Relaxed structures from a DFT study of these cases:
- a single Rh adatom on bare InP(110)
- a 2-atom Rh cluster on bare InP(110)
- a 3-atom Rh cluster on bare InP(110)

They can include metastable forms and reference structures, such as a clean host or a free molecule. Learned potentials proposed many of the starting structures, and made any amorphous part.

A slab (In30P30Rh, net moment 1 μB), relaxed in r2SCAN+rVV10 with the first 24 atoms held:
61
Lattice="12.4857 0 0 0 11.7716 0 0 0 27.3" pbc="T T F"
P 2.081 1.657 2.001
P 6.243 1.657 2.001
P 10.405 1.657 2.001
P 2.081 7.543 2.001
P 6.243 7.543 2.001
P 10.405 7.543 2.001
In 0 0.414 2.651
In 4.162 0.414 2.651
In 8.324 0.414 2.651
In 0 6.3 2.651
In 4.162 6.3 2.651
In 8.324 6.3 2.651
In 2.081 2.927 4.232
In 6.243 2.927 4.232
In 10.405 2.927 4.232
In 2.081 8.813 4.232
In 6.243 8.813 4.232
In 10.405 8.813 4.232
P 0 4.406 4.312
P 4.162 4.406 4.312
P 8.324 4.406 4.312
P 0 10.292 4.312
P 4.162 10.292 4.312
P 8.324 10.292 4.312
P 6.23 1.361 6.258
In 8.345 5.964 6.345
P 2.07 1.489 6.396
P 10.403 1.453 6.362
In 0.004 5.94 6.382
In 4.174 5.923 6.415
P 2.093 7.433 6.417
P 6.246 7.425 6.402
P 10.41 7.46 6.424
In 4.107 11.704 6.434
In 8.344 11.694 6.441
In 12.484 11.748 6.406
In 6.312 2.895 8.208
P 8.412 4.345 8.282
P 0.056 4.417 8.431
In 2.153 2.943 8.529
In 10.488 2.911 8.467
P 4.24 4.415 8.465
P 12.434 10.293 8.519
In 2.066 8.844 8.595
In 10.304 8.85 8.63
P 4.173 10.322 8.604
P 8.21 10.352 8.629
In 6.194 8.7 8.657
In 12.467 0.451 10.14
In 4.161 0.602 10.132
In 12.34 6.269 10.114
In 8.254 0.657 10.153
Rh 5.876 4.708 10.239
In 8.324 6.016 10.177
In 3.727 6.081 10.473
P 6.171 2.067 10.658
P 6.106 7.12 10.704
P 2.032 1.739 10.798
P 10.418 1.769 10.766
P 10.264 7.459 10.802
P 1.849 7.603 10.849

A slab (In30P30Rh, net moment 1 μB), relaxed in r2SCAN+rVV10 with the first 24 atoms held:
61
Lattice="12.4857 0 0 0 11.7716 0 0 0 27.3" pbc="T T F"
P 2.081 1.657 2.001
P 6.243 1.657 2.001
P 10.405 1.657 2.001
P 2.081 7.543 2.001
P 6.243 7.543 2.001
P 10.405 7.543 2.001
In 0 0.414 2.651
In 4.162 0.414 2.651
In 8.324 0.414 2.651
In 0 6.3 2.651
In 4.162 6.3 2.651
In 8.324 6.3 2.651
In 2.081 2.927 4.232
In 6.243 2.927 4.232
In 10.405 2.927 4.232
In 2.081 8.813 4.232
In 6.243 8.813 4.232
In 10.405 8.813 4.232
P 0 4.406 4.312
P 4.162 4.406 4.312
P 8.324 4.406 4.312
P 0 10.292 4.312
P 4.162 10.292 4.312
P 8.324 10.292 4.312
In 4.138 0.084 6.34
P 6.257 7.25 6.261
In 8.31 0.038 6.417
In 12.478 0.056 6.382
P 6.238 1.543 6.407
P 2.072 1.578 6.425
P 10.39 1.551 6.42
In 4.146 5.805 6.444
In 8.378 5.816 6.436
In 0.002 5.858 6.407
P 2.082 7.333 6.359
P 10.415 7.371 6.394
In 6.164 8.79 8.208
P 4.059 10.225 8.265
P 12.424 10.302 8.428
P 0.061 4.409 8.525
In 1.987 8.792 8.459
In 10.332 8.823 8.529
P 8.245 10.305 8.473
In 2.191 2.962 8.637
In 10.43 2.96 8.6
P 8.319 4.438 8.608
P 4.283 4.47 8.64
In 6.298 2.813 8.668
In 0.159 0.376 10.117
In 0.023 6.34 10.145
In 8.328 6.493 10.132
In 4.177 0.109 10.168
In 4.237 6.555 10.157
Rh 6.62 10.573 10.256
In 8.766 0.204 10.463
P 6.389 1.225 10.715
P 6.322 7.965 10.662
P 2.239 1.56 10.801
P 10.457 7.627 10.802
P 2.068 7.667 10.765
P 10.65 1.715 10.852

A slab (In30P30Rh, net moment 1 μB), relaxed in PBEsol with the first 24 atoms held:
61
Lattice="12.4857 0 0 0 11.7716 0 0 0 27.3" pbc="T T F"
P 2.081 1.657 2.001
P 6.243 1.657 2.001
P 10.405 1.657 2.001
P 2.081 7.543 2.001
P 6.243 7.543 2.001
P 10.405 7.543 2.001
In 0 0.414 2.651
In 4.162 0.414 2.651
In 8.324 0.414 2.651
In 0 6.3 2.651
In 4.162 6.3 2.651
In 8.324 6.3 2.651
In 2.081 2.927 4.232
In 6.243 2.927 4.232
In 10.405 2.927 4.232
In 2.081 8.813 4.232
In 6.243 8.813 4.232
In 10.405 8.813 4.232
P 0 4.406 4.312
P 4.162 4.406 4.312
P 8.324 4.406 4.312
P 0 10.292 4.312
P 4.162 10.292 4.312
P 8.324 10.292 4.312
P 6.258 7.225 6.232
In 4.134 0.103 6.323
P 2.081 7.328 6.348
In 8.31 0.048 6.407
In 12.477 0.07 6.371
P 6.237 1.55 6.406
P 2.07 1.591 6.425
P 10.387 1.56 6.417
In 4.141 5.798 6.446
In 8.387 5.811 6.436
In 0.002 5.859 6.402
P 10.418 7.371 6.387
In 6.135 8.779 8.149
P 4.041 10.215 8.22
In 1.969 8.789 8.436
P 8.225 10.285 8.446
P 12.414 10.303 8.404
P 0.066 4.408 8.518
In 10.326 8.822 8.516
In 2.205 2.974 8.634
In 10.428 2.974 8.592
P 8.314 4.452 8.616
In 6.299 2.814 8.67
P 4.295 4.488 8.653
In 4.173 0.081 10.128
In 0.171 0.381 10.077
In 0.03 6.355 10.113
In 4.261 6.624 10.13
In 8.326 6.553 10.092
Rh 6.618 10.554 10.185
In 8.79 0.187 10.394
P 6.345 8.078 10.633
P 6.404 1.162 10.679
P 2.065 7.692 10.747
P 2.255 1.549 10.783
P 10.655 1.706 10.83
P 10.472 7.644 10.79

A slab (In30P30Rh, net moment 1 μB), relaxed in rev-vdW-DF2 with the first 24 atoms held:
61
Lattice="12.4857 0 0 0 11.7716 0 0 0 27.3" pbc="T T F"
P 2.081 1.657 2.001
P 6.243 1.657 2.001
P 10.405 1.657 2.001
P 2.081 7.543 2.001
P 6.243 7.543 2.001
P 10.405 7.543 2.001
In 0 0.414 2.651
In 4.162 0.414 2.651
In 8.324 0.414 2.651
In 0 6.3 2.651
In 4.162 6.3 2.651
In 8.324 6.3 2.651
In 2.081 2.927 4.232
In 6.243 2.927 4.232
In 10.405 2.927 4.232
In 2.081 8.813 4.232
In 6.243 8.813 4.232
In 10.405 8.813 4.232
P 0 4.406 4.312
P 4.162 4.406 4.312
P 8.324 4.406 4.312
P 0 10.292 4.312
P 4.162 10.292 4.312
P 8.324 10.292 4.312
P 6.258 7.239 6.274
In 4.139 0.082 6.368
In 12.48 0.053 6.412
P 6.239 1.555 6.437
In 0.001 5.851 6.44
P 2.082 7.34 6.389
P 10.416 7.384 6.427
In 8.306 0.03 6.451
P 2.073 1.591 6.457
P 10.388 1.557 6.451
In 4.141 5.789 6.479
In 8.387 5.802 6.47
In 6.159 8.751 8.252
P 4.065 10.225 8.316
In 1.987 8.773 8.522
P 8.228 10.305 8.539
P 12.424 10.308 8.483
P 0.061 4.408 8.582
In 10.328 8.808 8.6
In 6.299 2.791 8.737
In 10.426 2.943 8.665
In 2.199 2.951 8.703
P 8.318 4.443 8.67
P 4.291 4.478 8.703
In 0.168 0.367 10.218
In 0.031 6.328 10.249
In 8.338 6.5 10.235
In 4.16 0.074 10.28
In 4.252 6.573 10.262
Rh 6.625 10.56 10.325
In 8.804 0.163 10.609
P 6.401 1.2 10.81
P 6.343 8.034 10.76
P 2.248 1.581 10.918
P 2.069 7.699 10.877
P 10.473 7.658 10.921
P 10.661 1.74 10.968

A slab (In30P30Rh2), relaxed in r2SCAN+rVV10 with the first 24 atoms held:
62
Lattice="12.4857 0 0 0 11.7716 0 0 0 27.3" pbc="T T F"
P 2.081 1.657 2.001
P 6.243 1.657 2.001
P 10.405 1.657 2.001
P 2.081 7.543 2.001
P 6.243 7.543 2.001
P 10.405 7.543 2.001
In 0 0.414 2.651
In 4.162 0.414 2.651
In 8.324 0.414 2.651
In 0 6.3 2.651
In 4.162 6.3 2.651
In 8.324 6.3 2.651
In 2.081 2.927 4.232
In 6.243 2.927 4.232
In 10.405 2.927 4.232
In 2.081 8.813 4.232
In 6.243 8.813 4.232
In 10.405 8.813 4.232
P 0 4.406 4.312
P 4.162 4.406 4.312
P 8.324 4.406 4.312
P 0 10.292 4.312
P 4.162 10.292 4.312
P 8.324 10.292 4.312
P 2.106 7.306 6.339
In 0.001 0.024 6.372
In 4.163 0.04 6.375
P 2.072 1.512 6.351
P 6.257 1.507 6.378
P 10.389 1.498 6.399
In 12.467 5.848 6.419
In 4.222 5.851 6.408
In 8.306 5.902 6.41
P 6.229 7.445 6.44
P 10.409 7.387 6.407
In 8.311 11.76 6.407
P 0.016 10.229 8.382
In 10.387 2.943 8.534
P 0.043 4.333 8.493
P 4.188 4.33 8.459
P 8.281 4.391 8.479
In 2.092 8.555 8.514
P 8.303 10.269 8.501
In 2.135 2.797 8.579
In 6.232 2.79 8.62
In 10.39 8.77 8.592
In 6.138 8.867 8.638
P 4.089 10.526 8.561
Rh 1.971 11.03 9.471
In 4.211 6.17 10.144
In 8.3 6.29 10.132
Rh 4.426 0.251 10.195
In 8.282 0.379 10.182
In 12.435 6.219 10.152
In 12.235 0.29 10.267
P 2.468 1.206 10.6
P 6.2 1.546 10.84
P 10.336 1.72 10.83
P 2.103 7.38 10.801
P 6.208 7.518 10.83
P 10.394 7.508 10.826
In 3.371 10.091 11.912

A slab (In30P30Rh2), relaxed in PBEsol with the first 24 atoms held:
62
Lattice="12.4857 0 0 0 11.7716 0 0 0 27.3" pbc="T T F"
P 2.081 1.657 2.001
P 6.243 1.657 2.001
P 10.405 1.657 2.001
P 2.081 7.543 2.001
P 6.243 7.543 2.001
P 10.405 7.543 2.001
In 0 0.414 2.651
In 4.162 0.414 2.651
In 8.324 0.414 2.651
In 0 6.3 2.651
In 4.162 6.3 2.651
In 8.324 6.3 2.651
In 2.081 2.927 4.232
In 6.243 2.927 4.232
In 10.405 2.927 4.232
In 2.081 8.813 4.232
In 6.243 8.813 4.232
In 10.405 8.813 4.232
P 0 4.406 4.312
P 4.162 4.406 4.312
P 8.324 4.406 4.312
P 0 10.292 4.312
P 4.162 10.292 4.312
P 8.324 10.292 4.312
In 4.164 0.066 6.346
P 2.108 7.289 6.319
In 0.002 0.04 6.356
P 2.07 1.523 6.352
P 6.261 1.516 6.375
P 10.387 1.506 6.395
In 4.227 5.844 6.407
In 12.463 5.847 6.415
In 8.308 5.905 6.406
P 6.227 7.442 6.432
P 10.41 7.39 6.403
In 8.311 11.769 6.396
P 0.039 10.224 8.349
In 10.38 2.956 8.524
P 0.046 4.331 8.486
P 4.179 4.315 8.453
P 8.267 4.391 8.473
In 2.109 8.531 8.488
P 8.303 10.265 8.477
P 4.087 10.539 8.517
In 2.126 2.776 8.601
In 6.225 2.779 8.625
In 10.399 8.78 8.58
In 6.132 8.87 8.617
Rh 1.984 11.005 9.432
In 8.283 0.382 10.142
In 4.216 6.175 10.109
In 12.433 6.24 10.115
In 8.301 6.314 10.096
Rh 4.432 0.236 10.169
In 12.24 0.3 10.206
P 2.465 1.152 10.604
P 6.188 1.515 10.838
P 10.338 1.714 10.804
P 2.113 7.392 10.789
P 6.2 7.532 10.811
P 10.394 7.524 10.811
In 3.477 9.967 11.782

A slab (In30P30Rh2), relaxed in rev-vdW-DF2 with the first 24 atoms held:
62
Lattice="12.4857 0 0 0 11.7716 0 0 0 27.3" pbc="T T F"
P 2.081 1.657 2.001
P 6.243 1.657 2.001
P 10.405 1.657 2.001
P 2.081 7.543 2.001
P 6.243 7.543 2.001
P 10.405 7.543 2.001
In 0 0.414 2.651
In 4.162 0.414 2.651
In 8.324 0.414 2.651
In 0 6.3 2.651
In 4.162 6.3 2.651
In 8.324 6.3 2.651
In 2.081 2.927 4.232
In 6.243 2.927 4.232
In 10.405 2.927 4.232
In 2.081 8.813 4.232
In 6.243 8.813 4.232
In 10.405 8.813 4.232
P 0 4.406 4.312
P 4.162 4.406 4.312
P 8.324 4.406 4.312
P 0 10.292 4.312
P 4.162 10.292 4.312
P 8.324 10.292 4.312
In 0.005 0.02 6.4
In 4.158 0.029 6.406
P 2.073 1.525 6.385
P 6.253 1.514 6.409
P 10.387 1.502 6.426
In 4.226 5.843 6.438
In 8.309 5.899 6.442
P 2.108 7.311 6.367
P 10.411 7.401 6.44
In 8.307 11.753 6.437
In 12.465 5.841 6.451
P 6.23 7.453 6.467
P 0.034 10.226 8.428
P 0.038 4.331 8.546
P 4.179 4.325 8.505
P 8.27 4.392 8.532
In 10.378 2.925 8.594
In 2.097 8.525 8.582
P 8.298 10.267 8.553
P 4.081 10.526 8.622
In 2.125 2.768 8.66
In 6.222 2.768 8.686
In 6.132 8.844 8.702
In 10.395 8.758 8.663
Rh 1.964 11.017 9.58
In 4.211 6.144 10.241
In 8.3 6.279 10.232
Rh 4.443 0.245 10.279
In 8.256 0.36 10.285
In 12.426 6.202 10.253
In 12.206 0.261 10.395
P 2.481 1.195 10.718
P 10.312 1.742 10.935
P 2.102 7.385 10.912
P 6.201 7.532 10.944
P 10.392 7.533 10.943
P 6.179 1.575 10.963
In 3.433 10.062 12.042

A slab (In30P30Rh3, net moment 1 μB), relaxed in r2SCAN+rVV10 with the first 24 atoms held:
63
Lattice="12.4857 0 0 0 11.7716 0 0 0 27.3" pbc="T T F"
P 2.081 1.657 2.001
P 6.243 1.657 2.001
P 10.405 1.657 2.001
P 2.081 7.543 2.001
P 6.243 7.543 2.001
P 10.405 7.543 2.001
In 0 0.414 2.651
In 4.162 0.414 2.651
In 8.324 0.414 2.651
In 0 6.3 2.651
In 4.162 6.3 2.651
In 8.324 6.3 2.651
In 2.081 2.927 4.232
In 6.243 2.927 4.232
In 10.405 2.927 4.232
In 2.081 8.813 4.232
In 6.243 8.813 4.232
In 10.405 8.813 4.232
P 0 4.406 4.312
P 4.162 4.406 4.312
P 8.324 4.406 4.312
P 0 10.292 4.312
P 4.162 10.292 4.312
P 8.324 10.292 4.312
P 2.078 1.424 6.299
P 6.267 1.415 6.307
In 4.211 5.991 6.345
P 10.391 1.484 6.406
In 8.318 5.914 6.402
In 12.444 5.878 6.415
P 2.068 7.36 6.363
P 10.397 7.426 6.425
P 6.264 7.473 6.443
In 8.336 11.706 6.425
In 12.463 11.751 6.398
In 4.177 11.72 6.458
P 4.26 4.296 8.245
In 2.104 2.947 8.303
In 6.36 2.768 8.437
P 0.027 10.203 8.419
In 10.397 2.93 8.536
P 0.014 4.384 8.504
P 8.325 4.415 8.473
P 8.239 10.262 8.547
In 2.171 8.59 8.57
In 10.364 8.8 8.64
In 6.102 8.775 8.712
P 4.108 10.455 8.675
Rh 1.886 11.111 9.57
In 8.191 0.453 10.144
Rh 4.21 2.929 10.198
In 8.287 6.278 10.184
In 12.476 6.274 10.196
Rh 4.393 0.178 10.348
In 12.122 0.271 10.317
In 4.218 5.808 10.311
P 2.537 1.384 10.403
P 6.094 1.646 10.806
P 10.25 1.758 10.845
P 2.198 7.316 10.795
P 10.391 7.503 10.849
P 6.149 7.386 10.862
In 3.042 10.062 11.939

A slab (In30P30Rh3, net moment 1 μB), relaxed in r2SCAN+rVV10 with the first 24 atoms held:
63
Lattice="12.4857 0 0 0 11.7716 0 0 0 27.3" pbc="T T F"
P 2.081 1.657 2.001
P 6.243 1.657 2.001
P 10.405 1.657 2.001
P 2.081 7.543 2.001
P 6.243 7.543 2.001
P 10.405 7.543 2.001
In 0 0.414 2.651
In 4.162 0.414 2.651
In 8.324 0.414 2.651
In 0 6.3 2.651
In 4.162 6.3 2.651
In 8.324 6.3 2.651
In 2.081 2.927 4.232
In 6.243 2.927 4.232
In 10.405 2.927 4.232
In 2.081 8.813 4.232
In 6.243 8.813 4.232
In 10.405 8.813 4.232
P 0 4.406 4.312
P 4.162 4.406 4.312
P 8.324 4.406 4.312
P 0 10.292 4.312
P 4.162 10.292 4.312
P 8.324 10.292 4.312
In 0.023 0.04 6.38
In 8.338 0.037 6.365
In 4.191 0.061 6.38
P 2.088 1.527 6.357
P 6.272 1.532 6.388
P 10.41 1.522 6.402
In 12.452 5.841 6.423
In 4.159 5.877 6.393
P 6.25 7.349 6.354
P 10.388 7.349 6.413
P 2.068 7.358 6.379
In 8.303 5.779 6.478
P 4.144 4.395 8.436
In 6.465 8.755 8.428
P 8.48 10.293 8.39
P 12.399 4.294 8.487
In 10.536 8.808 8.546
P 0.128 10.37 8.474
In 2.076 2.881 8.551
In 10.249 2.874 8.598
P 8.092 4.293 8.611
In 2.085 8.671 8.551
P 4.066 10.511 8.586
In 5.983 2.586 8.781
Rh 2.083 11.242 9.739
Rh 4.65 0.519 9.897
In 4.121 6.208 10.136
In 12.327 6.168 10.139
In 8.262 6.35 10.097
In 8.207 0.043 10.423
In 12.247 0.335 10.468
Rh 5.089 9.632 10.477
P 2.739 1.503 10.606
P 1.975 7.355 10.767
P 10.357 7.558 10.795
P 10.178 1.634 10.865
P 6.123 7.533 10.861
P 5.943 11.437 11.52
In 2.74 9.888 12.042

A slab (In30P30Rh3, net moment 1 μB), relaxed in PBEsol with the first 24 atoms held:
63
Lattice="12.4857 0 0 0 11.7716 0 0 0 27.3" pbc="T T F"
P 2.081 1.657 2.001
P 6.243 1.657 2.001
P 10.405 1.657 2.001
P 2.081 7.543 2.001
P 6.243 7.543 2.001
P 10.405 7.543 2.001
In 0 0.414 2.651
In 4.162 0.414 2.651
In 8.324 0.414 2.651
In 0 6.3 2.651
In 4.162 6.3 2.651
In 8.324 6.3 2.651
In 2.081 2.927 4.232
In 6.243 2.927 4.232
In 10.405 2.927 4.232
In 2.081 8.813 4.232
In 6.243 8.813 4.232
In 10.405 8.813 4.232
P 0 4.406 4.312
P 4.162 4.406 4.312
P 8.324 4.406 4.312
P 0 10.292 4.312
P 4.162 10.292 4.312
P 8.324 10.292 4.312
P 2.076 1.42 6.289
P 6.268 1.413 6.298
In 4.209 5.992 6.339
P 10.386 1.491 6.4
In 8.315 5.92 6.396
In 12.435 5.892 6.402
P 2.065 7.357 6.352
P 10.391 7.437 6.427
P 6.261 7.473 6.436
In 8.336 11.709 6.417
In 12.456 11.762 6.385
In 4.179 11.724 6.45
P 4.275 4.264 8.218
In 2.098 2.95 8.283
In 6.378 2.736 8.444
P 0.042 10.195 8.391
In 10.402 2.951 8.519
P 0.02 4.4 8.487
P 8.319 4.414 8.46
P 8.23 10.269 8.534
In 2.199 8.581 8.552
In 10.361 8.817 8.638
In 6.096 8.777 8.699
P 4.117 10.482 8.68
Rh 1.899 11.105 9.508
In 8.166 0.523 10.051
Rh 4.214 2.888 10.148
In 8.291 6.294 10.145
In 12.122 0.295 10.235
In 12.483 6.301 10.162
In 4.242 5.801 10.251
Rh 4.38 0.167 10.387
P 2.522 1.367 10.378
P 10.251 1.765 10.811
P 2.226 7.308 10.779
P 6.147 7.384 10.847
P 10.393 7.509 10.836
P 6.052 1.64 10.868
In 3.059 9.977 11.846

A slab (In30P30Rh3, net moment 1 μB), relaxed in rev-vdW-DF2 with the first 24 atoms held:
63
Lattice="12.4857 0 0 0 11.7716 0 0 0 27.3" pbc="T T F"
P 2.081 1.657 2.001
P 6.243 1.657 2.001
P 10.405 1.657 2.001
P 2.081 7.543 2.001
P 6.243 7.543 2.001
P 10.405 7.543 2.001
In 0 0.414 2.651
In 4.162 0.414 2.651
In 8.324 0.414 2.651
In 0 6.3 2.651
In 4.162 6.3 2.651
In 8.324 6.3 2.651
In 2.081 2.927 4.232
In 6.243 2.927 4.232
In 10.405 2.927 4.232
In 2.081 8.813 4.232
In 6.243 8.813 4.232
In 10.405 8.813 4.232
P 0 4.406 4.312
P 4.162 4.406 4.312
P 8.324 4.406 4.312
P 0 10.292 4.312
P 4.162 10.292 4.312
P 8.324 10.292 4.312
P 2.082 1.421 6.32
P 6.262 1.419 6.338
P 10.388 1.493 6.433
In 8.317 5.909 6.435
In 12.438 5.88 6.442
In 4.206 5.991 6.371
P 2.062 7.377 6.399
In 12.46 11.744 6.428
P 10.393 7.443 6.46
P 6.263 7.484 6.473
In 4.18 11.695 6.501
In 8.334 11.698 6.454
In 2.108 2.938 8.344
P 4.274 4.302 8.307
In 6.363 2.733 8.513
P 8.318 4.418 8.527
P 0.043 10.201 8.47
In 10.398 2.923 8.594
P 0.018 4.395 8.554
P 8.235 10.257 8.592
In 2.188 8.56 8.653
In 10.371 8.787 8.717
In 6.098 8.75 8.786
P 4.114 10.473 8.769
Rh 1.892 11.109 9.644
In 8.166 0.452 10.219
Rh 4.199 2.934 10.283
In 8.288 6.262 10.288
In 12.48 6.259 10.306
In 12.11 0.265 10.426
In 4.224 5.796 10.428
Rh 4.404 0.192 10.467
P 2.519 1.391 10.502
P 10.234 1.789 10.941
P 2.205 7.328 10.922
P 6.082 1.694 10.963
P 6.151 7.405 10.99
P 10.393 7.519 10.969
In 3.066 10.077 12.086
